Relaxed crystal structures

Sr2MnO4 (I4/mmm), relaxed in PBE:
{"group": "I4/mmm", "cell": {"a": 3.806, "c": 12.594}, "sites": [["Sr", "4e", 0, 0, 0.3557], ["Mn", "2a", 0, 0, 0], ["O", "4c", 0, 0.5, 0], ["O", "4e", 0, 0, 0.1558]]}

MnHfTaO6 (Pc), relaxed in PBE:
{"group": "Pn", "cell": {"a": 4.785, "b": 4.796, "c": 9.318, "beta": 91.47}, "sites": [["Mn", "2a", 0, 0.248, 0], ["Hf", "2a", -0.0024, 0.2611, 0.3324], ["Ta", "2a", 0.0018, 0.2403, 0.666], ["O", "2a", 0.2986, 0.5575, 0.0083], ["O", "2a", 0.6883, 0.9486, 0.0082], ["O", "2a", 0.3097, 0.5778, 0.3384], ["O", "2a", 0.686, 0.9597, 0.3274], ["O", "2a", 0.29, 0.5314, 0.6699], ["O", "2a", 0.6899, 0.9347, 0.6584]]}

Ce3Mn2Ta2O12 (P1), relaxed in PBE:
{"group": "P1", "cell": {"a": 5.522, "b": 5.785, "c": 8.002, "alpha": 90.55, "beta": 90.51, "gamma": 89.52}, "sites": [["Ce", "1a", 0.992, 0.04, 0.25], ["Ce", "1a", 0.03, 0.9152, 0.7435], ["Ce", "1a", 0.5075, 0.4016, 0.744], ["Mn", "1a", 0.5164, -0.0528, 0.0009], ["Mn", "1a", 0.0084, 0.4748, 0.4837], ["Ta", "1a", 0.5162, -0.0472, 0.4813], ["Ta", "1a", 0.0153, 0.4758, 0.0033], ["O", "1a", 0.0966, 0.4305, 0.2324], ["O", "1a", 0.8997, 0.5174, 0.748], ["O", "1a", 0.6161, -0.0029, 0.7347], ["O", "1a", 0.4045, 0.9422, 0.2506], ["O", "1a", 0.7431, 0.2705, 0.0155], ["O", "1a", 0.302, 0.667, 0.9173], ["O", "1a", 0.2199, 0.1974, 0.9249], ["O", "1a", 0.863, 0.7883, 0.0335], ["O", "1a", 0.7178, 0.2343, 0.4536], ["O", "1a", 0.323, 0.6868, 0.563], ["O", "1a", 0.2284, 0.159, 0.5455], ["O", "1a", 0.8289, 0.7884, 0.4514]]}
